Relaxed structures from a DFT study of interstitial H near the interface of SiO2 on Si0.5Ge0.5(001) strained to Si

They can include metastable forms and reference structures, such as a clean host or a free molecule. Learned potentials proposed many of the starting structures, and made any amorphous part.

A periodic cell (Ge44H7O69Si89, net moment 1 μB), relaxed in r2SCAN:
209
Lattice="10.8886 0 0 0 10.8886 0 0.5626 0.159 30.5215" pbc="T T T"
O 2.866 8.148 0.132
O 8.381 2.658 0.25
Si 4.393 4.14 0.647
Si 1.693 7.076 0.595
Si 3.936 9.309 0.632
Si 1.319 1.228 0.715
Si 7.283 1.537 0.768
Si 9.451 3.772 0.841
Si 7.5 7.34 0.764
Si 9.134 9.095 0.751
Si 2.796 5.388 1.879
Ge 5.62 8.219 1.948
Si 8.315 5.485 1.994
Ge 0.137 8.224 1.965
Si 2.812 10.866 2.006
Ge 5.72 2.79 2.055
Si 8.276 10.812 2.12
Ge 0.107 2.623 2.18
Ge 4.205 6.755 3.316
Ge 4.216 1.377 3.365
Si 1.533 4.073 3.402
Ge 9.711 6.783 3.43
Si 1.49 9.543 3.434
Si 7.025 4.152 3.475
Si 6.878 9.544 3.488
Ge 9.619 1.255 3.564
Si 2.875 8.167 4.748
Si 2.888 2.756 4.795
Ge 5.56 5.423 4.838
Si 8.306 8.185 4.796
Si 8.322 2.758 4.859
Ge 0.17 5.386 4.855
Ge 0.147 10.799 4.934
Ge 5.531 10.886 4.875
Ge 1.552 1.373 6.232
Ge 6.966 1.383 6.249
Si 4.196 4.071 6.242
Ge 1.57 6.805 6.218
Ge 6.979 6.816 6.229
Si 4.155 9.498 6.224
Si 9.665 4.056 6.263
Si 9.612 9.474 6.276
Si 2.87 5.409 7.64
Si 8.302 5.397 7.619
Ge 0.151 8.161 7.643
Ge 5.579 8.206 7.637
Si 2.841 10.839 7.63
Si 8.289 10.854 7.641
Ge 0.162 2.737 7.67
Ge 5.588 2.76 7.659
Ge 4.185 1.339 9.022
Ge 9.65 6.756 9.034
Ge 9.63 1.341 9.066
Si 1.555 4.074 9.059
Si 6.989 4.085 9.057
Ge 4.2 6.798 9.061
Si 1.515 9.517 9.051
Si 6.956 9.54 9.056
Si 2.897 2.739 10.444
Si 8.306 8.166 10.392
Si 8.307 2.753 10.469
Ge 5.607 5.406 10.466
Ge 11.043 5.376 10.459
Si 2.858 8.202 10.453
Ge 11.026 10.831 10.472
Ge 5.558 10.869 10.456
Ge 1.573 1.344 11.84
Si 9.602 9.471 11.816
Ge 6.923 1.396 11.872
Si 4.225 4.064 11.864
Si 9.662 4.062 11.88
Ge 1.554 6.771 11.854
Ge 7.013 6.802 11.856
Si 4.169 9.551 11.863
Ge 11.081 2.722 13.24
Ge 10.971 8.121 13.211
Ge 5.592 8.217 13.207
Si 8.227 10.795 13.163
Si 2.916 5.392 13.254
Si 8.347 5.418 13.274
Si 2.865 10.876 13.309
Ge 5.572 2.8 13.371
Ge 9.629 1.229 14.481
Si 1.583 4.071 14.648
Si 1.472 9.444 14.562
Si 7.051 4.138 14.739
Ge 4.275 6.811 14.656
Si 6.922 9.533 14.658
Ge 4.177 1.387 14.807
Ge 9.641 6.783 14.757
Si 8.418 2.654 15.934
Si 10.956 10.728 15.863
Si 2.818 8.172 15.963
Ge 11.128 5.392 16.087
Si 8.294 8.271 16.069
Si 3.01 2.973 16.192
Ge 5.902 5.705 16.165
Ge 5.621 10.875 16.151
O 1.098 0.917 16.561
Si 4.175 4.659 17.24
Si 7.327 1.162 17.344
Si 10.092 3.612 17.251
Si 1.815 6.605 17.378
Si 3.976 9.616 17.356
Si 9.45 9.788 17.377
Si 0.825 2.014 17.718
O 2.334 2.658 17.73
Ge 6.966 7.251 17.777
O 3.059 5.648 17.93
O 8.411 10.959 17.939
H 3.067 10.569 18.054
O 6.739 2.064 18.609
H 9.644 3.983 18.609
O 1.119 7.229 18.716
O 9.992 8.986 18.715
O 4.847 3.981 18.798
Si 5.337 8.587 18.892
O 0.365 1.197 19.042
O 7.491 4.543 19.347
Si 6.384 3.394 19.399
H 4.129 3.804 19.446
Si 10.648 7.691 19.444
O 9.611 6.427 19.468
Si 8.019 6.092 19.638
O 5.936 9.881 19.742
O 4.781 7.551 20.058
Si 10.979 1.244 20.627
O 5.942 3.066 20.89
O 11.059 8.142 20.945
O 9.39 1.23 21.013
O 0.774 2.608 21.141
O 7.769 6.305 21.243
Si 5.67 10.427 21.243
O 4.652 0.798 21.327
O 3.378 3.084 21.321
O 0.736 10.782 21.26
Si 4.763 2.351 21.747
Si 4.601 7.691 21.666
O 7.069 10.966 21.822
O 1.651 4.982 21.898
Si 10.95 9.446 21.893
Si 1.899 3.371 21.998
O 3.073 7.301 22.024
Si 8.63 0.292 22.114
O 4.995 9.213 22.086
O 9.366 9.74 22.119
O 5.552 6.675 22.476
Si 7.049 6.114 22.689
Si 2.362 6.099 22.841
O 7.011 4.551 23.142
O 5.183 2.586 23.28
O 0.784 9.171 23.3
O 1.806 2.75 23.478
O 8.764 0.983 23.558
O 3.503 5.269 23.631
O 1.342 6.696 23.929
O 7.744 6.965 23.874
Si 6.218 3.524 24.125
H 2.165 3.203 24.25
Si 0.679 8.068 24.474
O 10.037 7.751 24.793
O 7.201 2.551 24.947
Si 8.102 1.205 25.011
O 5.369 4.399 25.183
Si 3.933 5.132 25.177
Si 8.599 7.218 25.23
O 7.201 10.793 25.408
O 2.767 4.186 25.798
O 1.401 8.613 25.789
O 4.028 6.583 25.857
O 9.324 1.442 26.036
O 8.732 5.81 26.032
O 7.958 8.364 26.183
O 5.441 8.832 26.206
Si 6.885 9.558 26.426
H 2.83 10.614 26.377
O 0.773 2.677 26.649
Si 4.553 7.675 26.939
Si 2.157 9.447 26.955
Si 2.047 3.559 27.111
Si 10.172 2.234 27.158
O 9.381 3.614 27.495
Si 8.986 5.191 27.513
O 3.268 8.423 27.582
O 3.136 2.624 27.845
O 5.292 4.172 27.925
O 6.921 10.19 27.918
O 5.433 6.851 28.027
O 1.63 4.786 28.062
O 1.085 9.951 28.056
O 10.199 6.041 28.2
O 5.396 1.465 28.255
O 7.614 5.352 28.342
O 10.367 1.188 28.382
Si 4.584 2.834 28.534
Si 6.031 5.458 28.613
Si 6.168 0.242 29.006
Si 0.599 5.533 29.059
Si 11.023 10.761 29.088
O 9.907 9.746 29.69
O 1.426 6.718 29.78
O 5.107 10.213 29.818
H 7.757 7.275 29.854
O 7.259 0.923 29.972
O 4.437 3.136 30.116
O 10.926 4.455 30.11
H 2.447 2.281 30.227
O 5.756 5.39 30.212
O 0.962 0.321 30.393

A periodic cell (Ge44H7O69Si89, charge -1), relaxed in r2SCAN:
209
Lattice="10.8886 0 0 0 10.8886 0 0.5626 0.159 30.5215" pbc="T T T"
O 2.863 8.165 0.132
O 8.36 2.675 0.257
Si 4.375 4.102 0.621
Si 1.703 7.082 0.593
Si 3.935 9.323 0.626
Si 1.3 1.219 0.677
Si 9.137 9.067 0.745
Si 7.279 1.532 0.764
Si 7.48 7.34 0.764
Si 9.415 3.78 0.888
Si 2.794 5.38 1.855
Ge 5.607 8.229 1.944
Ge 5.693 2.767 2.042
Si 8.273 5.493 2.015
Ge 0.131 8.21 1.965
Si 2.798 10.882 1.989
Si 8.28 10.807 2.098
Ge 0.093 2.608 2.168
Ge 4.181 6.764 3.294
Ge 4.191 1.383 3.362
Si 1.511 4.081 3.377
Ge 9.688 6.79 3.429
Si 1.468 9.559 3.414
Si 6.973 4.155 3.466
Si 6.865 9.563 3.47
Ge 9.598 1.257 3.554
Si 2.852 8.183 4.724
Si 2.865 2.777 4.777
Si 8.293 2.769 4.835
Ge 0.152 5.397 4.838
Ge 5.523 5.442 4.823
Si 8.287 8.207 4.781
Ge 0.125 10.811 4.921
Ge 5.515 10.903 4.862
Ge 1.518 1.402 6.204
Ge 6.934 1.414 6.236
Si 4.16 4.102 6.227
Si 9.631 4.079 6.236
Ge 1.539 6.833 6.197
Ge 6.942 6.846 6.194
Si 4.128 9.52 6.198
Si 9.583 9.501 6.263
Ge 5.556 2.799 7.642
Ge 11.017 2.764 7.643
Si 2.839 5.448 7.627
Si 8.267 5.436 7.582
Ge 5.551 8.232 7.611
Ge 11.008 8.188 7.627
Si 2.813 10.876 7.596
Si 8.263 10.89 7.63
Ge 4.142 1.384 8.986
Ge 9.602 1.382 9.047
Si 1.507 4.112 9.03
Si 6.951 4.143 9.029
Ge 4.175 6.84 9.039
Ge 9.602 6.792 9.002
Si 1.48 9.564 9.018
Si 6.913 9.577 9.028
Si 2.85 2.776 10.414
Si 8.275 2.812 10.433
Ge 10.986 5.416 10.419
Si 8.265 8.206 10.369
Si 2.827 8.253 10.417
Ge 5.514 10.924 10.415
Ge 5.574 5.46 10.455
Ge 11.001 10.884 10.453
Ge 1.529 1.404 11.84
Ge 6.868 1.47 11.806
Si 4.175 4.108 11.83
Ge 1.488 6.831 11.781
Si 9.564 9.528 11.781
Si 4.128 9.619 11.833
Si 9.629 4.108 11.866
Ge 6.968 6.871 11.853
Si 8.176 10.886 13.091
Si 2.836 5.458 13.181
Ge 10.939 8.171 13.167
Ge 5.539 8.307 13.183
Ge 5.517 2.828 13.327
Ge 11.037 2.771 13.257
Si 8.31 5.47 13.26
Si 2.832 10.942 13.314
Ge 9.555 1.282 14.471
Ge 4.181 6.877 14.538
Si 1.415 9.501 14.542
Si 1.557 4.141 14.638
Si 6.883 9.662 14.597
Si 6.953 4.196 14.679
Ge 9.605 6.87 14.712
Ge 4.134 1.459 14.822
Si 8.333 2.726 15.905
Si 2.784 8.219 15.924
Si 10.874 10.759 15.859
Ge 5.765 5.794 15.99
Si 8.194 8.339 15.965
Ge 11.077 5.458 16.063
Si 3 3.079 16.226
Ge 5.6 10.965 16.174
O 1.004 0.967 16.535
Si 10.007 3.686 17.22
Si 4.25 4.695 17.335
Si 4.036 9.57 17.337
Si 7.308 1.277 17.421
Si 1.803 6.639 17.356
Si 9.36 9.786 17.353
Ge 7.138 7.01 17.585
Si 0.744 2.067 17.698
O 2.237 2.722 17.689
O 8.395 0.132 17.907
O 3.046 5.699 17.875
H 3.112 10.482 18.081
H 9.485 4.104 18.535
O 5.057 4.118 18.637
O 6.892 2.203 18.712
O 1.065 7.259 18.67
Si 5.513 8.432 18.722
O 9.901 8.957 18.677
O 11.22 1.233 19.032
Si 6.333 3.546 19.447
Si 10.628 7.726 19.459
O 6.068 9.757 19.599
O 7.484 4.668 19.691
O 9.651 6.448 19.694
O 4.849 7.458 19.899
Si 8.165 6.055 20.249
H 7.335 7.256 20.228
Si 10.955 1.301 20.618
O 5.794 3.092 20.896
O 11.145 8.272 20.899
O 9.373 1.244 20.998
O 0.688 2.692 21.116
Si 5.753 10.32 21.084
O 4.705 0.67 21.154
O 0.755 10.885 21.315
Si 4.788 7.556 21.51
O 3.26 2.798 21.598
Si 4.74 2.194 21.715
O 7.101 10.914 21.725
O 1.764 4.972 21.84
O 8.327 5.807 21.872
Si 10.991 9.519 21.904
O 3.269 7.218 21.969
O 5.168 9.075 21.955
Si 8.623 0.302 22.088
Si 1.813 3.352 22.055
O 5.787 6.507 22.238
O 9.408 9.776 22.153
Si 2.484 6.072 22.775
Si 7.119 5.903 22.935
O 5.258 2.255 23.257
O 0.788 9.18 23.325
O 8.685 1.016 23.536
O 6.846 4.41 23.486
O 1.427 2.908 23.561
O 3.58 5.23 23.63
O 1.447 6.707 23.837
O 7.521 6.883 24.168
Si 6.068 3.234 24.258
H 1.772 3.38 24.324
Si 0.665 7.995 24.414
O 10.015 7.595 24.661
Si 8.113 1.107 25.033
O 7.082 2.344 25.146
Si 3.87 5.015 25.189
O 5.05 3.934 25.304
Si 8.629 7.122 25.315
O 7.354 10.608 25.42
O 2.526 4.346 25.815
O 1.296 8.478 25.814
O 4.215 6.436 25.863
O 9.367 1.398 26.015
O 8.829 5.697 26.074
O 5.562 8.722 26.233
H 2.794 10.475 26.267
O 8.117 8.262 26.364
Si 7.003 9.44 26.485
O 0.784 2.625 26.716
Si 4.636 7.579 26.927
Si 2.148 9.321 26.901
Si 2.038 3.547 27.133
Si 10.181 2.159 27.175
O 3.301 8.314 27.486
O 9.392 3.524 27.583
Si 9.049 5.113 27.56
O 3.243 2.637 27.697
O 5.429 4.144 27.944
O 6.965 10.144 27.95
O 5.479 6.82 28.093
O 1.153 9.867 28.065
O 5.435 1.438 28.238
O 1.693 4.655 28.244
O 10.281 5.975 28.195
O 10.373 1.081 28.373
O 7.702 5.354 28.414
Si 4.644 2.826 28.477
Si 6.113 5.436 28.656
Si 6.193 0.218 28.996
Si 0.64 5.506 29.115
Si 11.06 10.671 29.071
O 9.942 9.661 29.677
O 1.452 6.736 29.771
O 5.112 10.214 29.812
H 7.741 7.291 29.852
O 7.273 0.908 29.971
O 4.408 3.133 30.057
H 2.4 2.265 30.163
O 10.913 4.518 30.214
O 5.805 5.35 30.249
O 0.976 0.26 30.386

A periodic cell (Ge44H7O69Si89, charge -1), relaxed in r2SCAN:
209
Lattice="10.8886 0 0 0 10.8886 0 0.5626 0.159 30.5215" pbc="T T T"
O 2.847 8.13 0.132
O 8.371 2.641 0.252
Si 1.676 7.06 0.598
Si 3.913 9.294 0.63
Si 1.293 1.199 0.722
Si 4.363 4.13 0.67
Si 7.48 7.312 0.741
Si 9.109 9.069 0.726
Si 7.264 1.529 0.77
Si 9.45 3.746 0.84
Si 2.769 5.373 1.885
Ge 5.604 8.193 1.926
Si 8.301 5.46 1.974
Ge 0.109 8.201 1.951
Si 2.789 10.838 2.008
Ge 5.697 2.766 2.053
Si 8.255 10.784 2.1
Ge 0.1 2.605 2.184
Ge 4.191 6.733 3.296
Ge 4.202 1.345 3.357
Si 1.517 4.05 3.405
Ge 9.694 6.75 3.415
Si 1.467 9.507 3.422
Ge 9.607 1.216 3.54
Si 7.013 4.12 3.455
Si 6.862 9.512 3.47
Si 2.855 8.129 4.728
Si 2.872 2.72 4.782
Si 8.305 2.713 4.832
Ge 0.147 5.356 4.848
Ge 5.54 5.386 4.801
Si 8.283 8.142 4.779
Ge 0.124 10.76 4.913
Ge 5.514 10.849 4.861
Ge 1.531 1.329 6.202
Ge 6.953 1.343 6.23
Si 4.188 4.037 6.214
Si 9.643 4.009 6.237
Ge 1.554 6.771 6.202
Ge 6.948 6.761 6.194
Si 9.595 9.431 6.249
Si 4.136 9.455 6.199
Ge 5.574 2.723 7.633
Ge 11.025 2.68 7.638
Si 8.269 5.341 7.587
Si 2.86 5.37 7.617
Ge 5.552 8.14 7.601
Ge 11.016 8.118 7.622
Si 2.816 10.794 7.599
Si 8.277 10.805 7.62
Ge 4.172 1.291 8.967
Ge 9.624 1.28 9.045
Si 1.533 4.02 9.007
Si 6.973 4.029 9.049
Ge 4.184 6.749 9.047
Ge 9.614 6.701 8.98
Si 1.489 9.476 9.026
Si 6.94 9.458 9.001
Si 2.87 2.672 10.385
Ge 10.997 5.314 10.38
Si 2.819 8.15 10.43
Si 8.285 8.094 10.364
Ge 5.539 10.794 10.367
Si 8.29 2.668 10.454
Ge 5.598 5.365 10.453
Ge 11.008 10.779 10.471
Ge 1.563 1.302 11.826
Ge 6.903 1.252 11.806
Si 4.2 3.987 11.795
Si 9.668 3.998 11.834
Ge 1.459 6.718 11.781
Si 9.583 9.393 11.8
Si 4.158 9.519 11.807
Ge 7.006 6.758 11.861
Si 2.839 5.339 13.12
Ge 5.539 2.645 13.238
Ge 11.075 2.672 13.235
Si 8.342 5.312 13.244
Ge 10.916 8.033 13.226
Ge 5.549 8.193 13.162
Si 8.197 10.68 13.168
Si 2.868 10.829 13.292
Ge 9.622 1.151 14.44
Ge 4.213 6.701 14.464
Si 1.475 9.374 14.525
Si 1.608 4.042 14.61
Si 6.957 3.979 14.569
Si 6.877 9.433 14.699
Ge 4.169 1.355 14.789
Ge 9.582 6.686 14.791
Si 8.38 2.593 15.848
Ge 6.004 5.769 15.773
Si 10.921 10.622 15.823
Si 2.876 8.086 15.88
Ge 11.178 5.36 16.077
Si 3.096 3.028 16.177
Si 8.05 7.985 16.173
Ge 5.652 10.898 16.161
O 1.02 0.763 16.633
Si 10.068 3.568 17.145
Si 4.459 4.668 17.182
Si 4.051 9.534 17.281
Si 9.378 9.594 17.269
Si 7.402 1.158 17.409
Si 1.948 6.54 17.359
O 2.3 2.642 17.61
Si 0.808 1.983 17.672
O 3.24 5.63 17.807
H 3.06 10.446 17.924
O 8.451 10.854 17.87
H 6.001 6.417 18.076
Ge 7.113 7.442 18.36
O 5.256 4.027 18.474
H 9.558 3.962 18.472
O 10.062 8.847 18.585
O 7.036 2.082 18.721
O 1.263 7.17 18.708
Si 5.344 8.772 19.042
O 0.385 1.303 19.084
Si 6.472 3.465 19.367
Si 10.788 7.66 19.423
O 7.657 4.571 19.61
O 9.819 6.358 19.62
O 5.692 10.173 19.828
Si 8.232 6.081 19.924
O 4.626 7.777 20.145
Si 10.965 1.369 20.657
O 5.865 3.105 20.821
O 11.191 8.282 20.87
O 9.373 1.314 21.031
O 0.69 2.761 21.177
O 0.736 10.924 21.326
Si 5.601 10.572 21.385
O 3.29 3.164 21.467
O 8.088 6.324 21.536
O 4.564 0.897 21.573
Si 4.716 2.493 21.763
Si 4.63 7.793 21.755
O 7.057 0.175 21.862
Si 10.967 9.536 21.857
O 1.633 5.122 21.958
O 9.366 9.788 22.04
Si 8.629 0.344 22.105
Si 1.817 3.495 22.057
O 3.127 7.415 22.212
O 5.08 9.284 22.236
O 5.645 6.707 22.392
Si 7.113 6.178 22.81
Si 2.382 6.178 22.927
O 5.185 2.745 23.292
O 7.075 4.626 23.28
O 0.737 9.21 23.293
O 1.589 2.921 23.549
O 8.796 0.967 23.588
O 3.522 5.309 23.687
O 1.365 6.761 24.033
O 7.631 7.076 24.055
Si 6.235 3.578 24.182
H 2.072 3.294 24.294
Si 0.66 8.139 24.491
O 10.025 7.794 24.833
Si 8.097 1.201 25.016
O 7.189 2.542 24.973
Si 3.944 5.138 25.226
O 5.391 4.433 25.273
Si 8.601 7.274 25.329
O 7.199 10.784 25.42
O 2.779 4.175 25.828
O 1.371 8.742 25.796
O 4 6.584 25.926
O 9.296 1.434 26.074
O 8.751 5.843 26.088
O 5.465 8.812 26.224
O 8.009 8.406 26.332
H 2.852 10.691 26.428
Si 6.89 9.571 26.459
O 0.745 2.674 26.656
Si 4.545 7.692 26.97
Si 2.163 9.515 26.97
Si 2.013 3.563 27.113
Si 10.149 2.236 27.176
O 9.367 3.619 27.527
Si 8.956 5.191 27.555
O 3.266 8.474 27.585
O 3.074 2.627 27.889
O 6.882 10.226 27.939
O 5.214 4.196 27.965
O 1.577 4.807 28.033
O 5.404 6.875 28.086
O 1.109 9.998 28.1
O 5.347 1.488 28.275
O 10.139 6.042 28.294
O 10.351 1.203 28.413
O 7.563 5.324 28.354
Si 4.524 2.848 28.561
Si 5.987 5.465 28.642
Si 6.121 0.264 29.017
Si 0.575 5.52 29.077
Si 10.995 10.766 29.108
O 9.881 9.722 29.665
O 1.415 6.702 29.785
H 7.737 7.251 29.832
O 5.064 10.228 29.826
O 7.221 0.936 29.977
O 4.382 3.134 30.147
O 10.957 4.412 30.127
H 2.416 2.203 30.194
O 5.734 5.381 30.245
O 0.876 0.3 30.459

A periodic cell (Ge44H7O69Si89, charge -1), relaxed in r2SCAN:
209
Lattice="10.8886 0 0 0 10.8886 0 0.5626 0.159 30.5215" pbc="T T T"
O 2.87 8.16 0.135
O 8.383 2.669 0.253
Si 4.407 4.144 0.628
Si 1.697 7.084 0.586
Si 3.942 9.321 0.627
Si 1.326 1.24 0.703
Si 9.15 9.105 0.747
Si 7.289 1.541 0.762
Si 9.451 3.785 0.843
Si 7.51 7.352 0.76
Si 2.808 5.394 1.865
Ge 5.629 8.233 1.943
Ge 5.73 2.802 2.049
Si 8.32 5.5 1.998
Ge 0.149 8.233 1.965
Si 2.82 10.883 2.002
Si 8.289 10.823 2.117
Ge 0.113 2.633 2.173
Ge 4.213 6.768 3.304
Ge 4.227 1.393 3.362
Si 1.542 4.085 3.395
Ge 9.721 6.796 3.432
Si 1.5 9.559 3.43
Si 7.029 4.165 3.474
Si 6.889 9.558 3.486
Ge 9.629 1.268 3.56
Si 2.888 8.183 4.742
Si 2.9 2.773 4.793
Ge 5.567 5.443 4.832
Si 8.318 8.199 4.799
Si 8.333 2.772 4.856
Ge 0.184 5.403 4.854
Ge 0.158 10.816 4.931
Ge 5.545 10.906 4.875
Ge 1.56 1.392 6.229
Si 4.208 4.096 6.241
Ge 1.581 6.828 6.216
Ge 6.984 6.832 6.227
Si 4.167 9.518 6.221
Ge 6.978 1.406 6.252
Si 9.676 4.074 6.26
Si 9.626 9.493 6.276
Si 2.885 5.439 7.645
Si 8.314 5.417 7.623
Ge 0.165 8.182 7.65
Ge 5.589 8.225 7.638
Si 2.855 10.865 7.631
Si 8.308 10.879 7.647
Ge 0.172 2.755 7.672
Ge 5.605 2.791 7.662
Ge 4.2 1.375 9.014
Ge 9.662 6.776 9.034
Ge 9.651 1.359 9.076
Si 1.562 4.099 9.054
Si 7.004 4.111 9.074
Ge 4.217 6.824 9.069
Si 1.528 9.544 9.057
Si 6.965 9.564 9.053
Si 2.908 2.767 10.441
Si 8.315 8.184 10.393
Ge 5.575 10.914 10.445
Si 8.327 2.767 10.488
Ge 5.619 5.438 10.484
Ge 11.05 5.398 10.458
Si 2.873 8.23 10.467
Ge 11.048 10.863 10.492
Si 9.611 9.494 11.818
Ge 1.596 1.387 11.86
Ge 6.927 1.418 11.889
Si 4.234 4.088 11.875
Si 9.696 4.076 11.898
Ge 1.551 6.798 11.853
Ge 7.019 6.844 11.877
Si 4.195 9.606 11.862
Ge 10.973 8.138 13.218
Ge 5.609 8.292 13.213
Si 8.236 10.812 13.178
Ge 11.126 2.755 13.29
Si 2.924 5.434 13.262
Si 8.353 5.427 13.275
Si 2.91 10.937 13.337
Ge 5.563 2.806 13.386
Ge 9.643 1.254 14.481
Si 1.495 9.482 14.534
Ge 4.277 6.887 14.611
Si 1.66 4.092 14.708
Si 7.027 4.164 14.731
Ge 9.646 6.784 14.747
Si 6.934 9.575 14.708
Ge 4.2 1.432 14.895
Si 8.397 2.659 15.917
Si 10.968 10.726 15.855
Si 2.818 8.215 15.96
Ge 11.127 5.397 16.079
Ge 5.814 5.734 16.083
Si 8.263 8.21 16.083
Ge 5.668 10.94 16.25
Si 3.088 3.039 16.354
O 1.08 0.919 16.572
Si 10.056 3.628 17.227
Si 9.484 9.698 17.344
Si 1.789 6.642 17.368
Si 4.004 9.627 17.372
Si 7.437 1.196 17.468
Si 4.27 4.725 17.457
Si 0.775 2.022 17.725
O 2.26 2.687 17.771
Ge 6.957 7.14 17.788
O 3.039 5.731 17.871
O 8.49 10.89 17.862
H 3.075 10.57 18.056
H 9.561 4.021 18.555
O 1.076 7.205 18.714
O 9.981 8.921 18.701
O 7.264 2.087 18.786
H 5.045 2.275 18.763
O 5.137 4.509 18.791
Si 5.355 8.543 18.895
O 11.184 1.198 19.033
Si 6.137 3.242 19.306
O 7.494 4.397 19.481
O 9.564 6.355 19.46
Si 10.589 7.612 19.453
Si 7.979 5.9 19.665
O 5.949 9.826 19.762
O 4.735 7.524 20.031
Si 10.909 1.196 20.62
O 5.862 3.064 20.918
O 9.328 1.13 21.003
O 10.999 8.077 20.952
O 0.663 2.552 21.188
O 7.759 6.334 21.248
O 0.692 10.721 21.213
Si 5.637 10.371 21.262
O 4.633 0.735 21.366
O 3.252 2.923 21.544
Si 4.561 7.627 21.638
Si 4.727 2.312 21.748
O 1.58 4.925 21.906
Si 10.924 9.397 21.881
O 7.036 10.848 21.898
O 3.031 7.232 21.996
Si 8.592 0.225 22.131
Si 1.777 3.303 22.073
O 4.942 9.144 22.079
O 9.356 9.685 22.182
O 5.508 6.615 22.464
Si 7.018 6.081 22.662
Si 2.322 6.035 22.816
O 7.016 4.53 23.152
O 5.199 2.512 23.302
O 0.802 9.13 23.275
O 8.753 0.959 23.56
O 1.497 2.807 23.589
O 3.467 5.215 23.618
O 1.336 6.653 23.936
O 7.682 6.948 23.876
Si 6.213 3.486 24.099
H 1.992 3.205 24.311
Si 0.663 8.029 24.442
O 10.013 7.728 24.746
Si 8.104 1.208 25.005
O 7.215 2.556 24.971
Si 3.938 5.11 25.145
O 5.362 4.367 25.171
Si 8.575 7.202 25.193
O 7.208 10.798 25.436
O 2.776 4.2 25.832
O 4.051 6.572 25.817
O 1.349 8.577 25.788
O 9.336 1.436 26.035
O 8.734 5.803 26.02
O 7.96 8.347 26.177
O 5.443 8.836 26.211
H 2.809 10.578 26.323
Si 6.896 9.546 26.42
O 0.785 2.678 26.676
Si 4.552 7.661 26.904
Si 2.139 9.416 26.917
Si 10.177 2.233 27.149
Si 2.063 3.558 27.125
O 9.386 3.612 27.502
Si 8.993 5.191 27.493
O 3.257 8.398 27.548
O 3.151 2.612 27.856
O 5.319 4.159 27.922
O 6.936 10.159 27.931
O 5.425 6.842 28.011
O 1.1 9.947 28.047
O 1.655 4.769 28.105
O 5.42 1.457 28.248
O 10.213 6.036 28.185
O 7.63 5.365 28.344
O 10.37 1.188 28.384
Si 4.606 2.825 28.522
Si 6.043 5.46 28.592
Si 6.186 0.231 28.994
Si 0.605 5.538 29.055
Si 11.041 10.762 29.071
O 9.929 9.749 29.691
O 1.421 6.735 29.779
O 5.113 10.224 29.819
H 7.77 7.282 29.851
O 7.271 0.914 29.975
O 4.464 3.125 30.111
O 10.924 4.482 30.127
H 2.456 2.306 30.229
O 5.765 5.396 30.198
O 0.985 0.324 30.378
